Relaxed structures from a DFT study of Hf vacancy in Al3Hf (I4/mmm)

They can include metastable forms and reference structures, such as a clean host or a free molecule. Learned potentials proposed many of the starting structures, and made any amorphous part.

A periodic cell (Al81Hf26), relaxed in r2SCAN:
107
Lattice="-11.7659 0 0 0 11.7659 0 5.883 -5.883 -13.2842" pbc="T T T"
Al 0.005 -3.923 -13.266
Al 3.918 -3.922 -13.267
Hf -5.878 -1.966 -13.27
Hf -1.966 -1.966 -13.27
Al -3.921 0.005 -13.266
Al -3.922 3.915 -13.267
Hf -5.878 5.887 -13.269
Hf -1.966 5.887 -13.27
Al -3.922 -3.922 -13.232
Al -5.936 -3.922 -11.078
Al -1.909 -3.922 -11.079
Al 1.962 -3.922 -11.073
Al 0.004 -1.953 -11.067
Al 3.919 -1.953 -11.067
Al -3.923 -1.907 -11.079
Al -5.892 0.004 -11.066
Al -1.952 0.004 -11.067
Al 1.962 0 -11.063
Al -3.922 1.961 -11.074
Al 0.002 1.96 -11.063
Al 3.92 1.96 -11.063
Al -5.892 3.917 -11.067
Al -1.951 3.917 -11.067
Al 1.961 3.92 -11.063
Al -3.922 5.83 -11.079
Al 0.004 5.874 -11.067
Al 3.917 5.873 -11.067
Hf -7.842 -3.923 -8.856
Hf -0.002 -3.921 -8.856
Al -5.723 -2.122 -8.853
Al -2.122 -2.121 -8.856
Al 1.962 -1.965 -8.857
Hf -7.812 -0.032 -8.856
Hf -3.923 -0.001 -8.856
Hf -0.031 -0.033 -8.856
Al -5.88 1.962 -8.856
Al -1.964 1.959 -8.856
Al 1.961 1.959 -8.856
Hf -3.92 3.922 -8.857
Hf -7.814 3.953 -8.856
Hf -0.03 3.952 -8.856
Al 1.96 5.888 -8.855
Al -5.723 6.041 -8.858
Al -2.12 6.042 -8.858
Al -7.848 -1.953 -6.645
Al 0.004 -1.953 -6.645
Al -3.922 -1.908 -6.633
Al -5.892 0.005 -6.645
Al -1.952 0.004 -6.645
Al 1.961 0 -6.65
Al -7.846 1.961 -6.65
Al -3.922 1.961 -6.639
Al 0.002 1.96 -6.65
Al -5.892 3.918 -6.646
Al -1.951 3.917 -6.646
Al 1.961 3.921 -6.649
Al -3.921 5.829 -6.634
Al -7.848 5.874 -6.646
Al 0.004 5.874 -6.646
Al -5.936 7.842 -6.634
Al -1.908 7.843 -6.633
Al 1.961 7.844 -6.639
Al -3.922 7.843 -4.481
Hf -9.805 -1.956 -4.421
Hf -5.878 -1.966 -4.442
Hf -1.966 -1.966 -4.442
Al -7.843 -0.002 -4.428
Al -3.921 0.006 -4.446
Al -0.001 -0.002 -4.427
Hf -9.805 1.961 -4.425
Hf -5.889 1.96 -4.422
Hf -1.954 1.961 -4.422
Al -7.842 3.923 -4.428
Al -3.922 3.915 -4.445
Al -0.001 3.924 -4.428
Hf -9.805 5.878 -4.422
Hf -5.878 5.887 -4.443
Hf -1.966 5.887 -4.443
Al -7.848 7.844 -4.446
Al 0.005 7.843 -4.445
Al -9.805 0.002 -2.207
Al -5.879 0.003 -2.214
Al -1.964 0.003 -2.214
Al -7.847 1.96 -2.207
Al -3.922 1.96 -2.214
Al 0.003 1.961 -2.207
Al -9.805 3.92 -2.207
Al -5.879 3.918 -2.214
Al -1.964 3.918 -2.214
Al -7.847 5.886 -2.215
Al -3.922 5.885 -2.221
Al 0.004 5.886 -2.214
Al -9.804 7.843 -2.214
Al -5.88 7.843 -2.222
Al -1.964 7.843 -2.221
Al -7.847 9.801 -2.214
Al -3.922 9.803 -2.221
Al 0.004 9.801 -2.213
Hf -3.922 3.927 -0.006
Al -5.884 5.88 0
Al -1.96 5.881 -0.001
Hf -7.837 7.844 -0.007
Hf -3.922 7.843 -0.003
Hf -0.006 7.843 -0.006
Al -5.884 9.807 -0.001
Al -1.96 9.806 0
Hf -3.922 11.76 -0.006

A periodic cell (Al81Hf26), relaxed in r2SCAN:
107
Lattice="-11.7659 0 0 0 11.7659 0 5.883 -5.883 -13.2842" pbc="T T T"
Al -3.911 -3.913 -13.27
Al 3.941 -3.933 -13.281
Hf -1.942 -1.968 -13.264
Hf -5.844 5.882 -13.255
Hf 1.969 5.877 -13.267
Al -3.904 3.908 -13.234
Al 0.016 3.913 -13.248
Hf -1.95 5.891 -13.212
Al -5.928 -3.91 -11.081
Al 2.044 -3.924 -11.094
Al -1.938 -3.847 -11.138
Al -3.928 -1.874 -11.124
Al 0.057 -1.885 -11.104
Al 3.927 -1.946 -11.068
Al -5.89 0.004 -11.066
Al -1.924 -0.002 -11.071
Al 1.996 0.015 -11.08
Al -3.906 1.932 -11.067
Al 0.027 1.948 -11.082
Al 3.937 1.957 -11.068
Al -5.876 3.893 -11.056
Al 1.991 3.907 -11.069
Al 0.047 5.83 -11.073
Al 3.941 5.856 -11.068
Al -1.945 3.886 -11.02
Al -3.936 5.848 -11.025
Al -3.919 -3.598 -8.857
Al -1.589 -2.265 -8.857
Al 1.823 -2.135 -8.857
Al -5.926 -1.95 -8.857
Hf -3.847 -0.109 -8.857
Hf 0.039 -0.007 -8.857
Hf 3.89 -0.031 -8.857
Al -5.872 1.917 -8.857
Al -1.941 1.909 -8.857
Al 1.988 1.957 -8.857
Hf -3.914 3.859 -8.857
Hf 0.035 3.883 -8.857
Hf 3.914 3.962 -8.857
Al -5.783 5.928 -8.857
Al 1.783 6.057 -8.857
Hf -1.917 6.181 -8.857
Hf -7.832 7.819 -8.857
Al -5.875 3.893 -6.659
Al -1.945 3.886 -6.694
Al -3.936 5.848 -6.69
Al -7.838 -1.946 -6.647
Al -3.927 -1.874 -6.59
Al 0.057 -1.884 -6.611
Al -5.89 0.004 -6.648
Al -1.924 -0.002 -6.644
Al 1.996 0.015 -6.635
Al -3.906 1.932 -6.648
Al 0.027 1.948 -6.632
Al -7.829 1.957 -6.647
Al 1.991 3.907 -6.646
Al 0.047 5.83 -6.642
Al -7.825 5.856 -6.647
Al 2.044 7.842 -6.621
Al -5.928 7.856 -6.634
Al -1.938 7.919 -6.577
Hf -1.942 -1.968 -4.451
Al -3.904 3.908 -4.481
Al 0.016 3.913 -4.467
Hf -5.844 5.882 -4.46
Hf -1.95 5.891 -4.503
Hf -5.868 -1.96 -4.429
Al -7.829 -0.005 -4.397
Al -3.904 0.004 -4.397
Al 0.023 0.005 -4.425
Hf -9.778 1.96 -4.41
Hf -5.872 1.951 -4.42
Hf -1.943 1.957 -4.426
Al -7.82 3.925 -4.424
Hf 1.969 5.877 -4.447
Al -7.825 7.833 -4.434
Al 0.025 7.844 -4.431
Al -3.911 7.853 -4.444
Hf -9.785 9.8 -4.431
Al -9.786 -0.002 -2.195
Al -5.868 -0.001 -2.194
Al -1.939 0.001 -2.21
Al -7.825 1.957 -2.197
Al -3.904 1.956 -2.215
Al 0.019 1.957 -2.214
Al -9.791 3.915 -2.22
Al -5.858 3.914 -2.222
Al -1.943 3.914 -2.236
Al -7.822 5.883 -2.221
Al -3.903 5.881 -2.236
Al 0.015 5.882 -2.236
Al -9.787 7.839 -2.215
Al -5.864 7.84 -2.217
Al -1.942 7.84 -2.234
Al -7.826 9.797 -2.195
Al -3.908 9.798 -2.21
Al 0.025 9.797 -2.209
Al -5.859 1.961 0
Hf -11.751 3.923 -0.002
Hf -3.902 3.917 0
Al -9.787 5.887 -0.034
Al -5.86 5.888 -0.006
Al -1.946 5.878 -0.034
Hf -11.754 7.834 -0.011
Hf -7.826 7.839 -0.004
Hf -3.895 7.843 -0.021
Al -1.937 9.808 -0.007
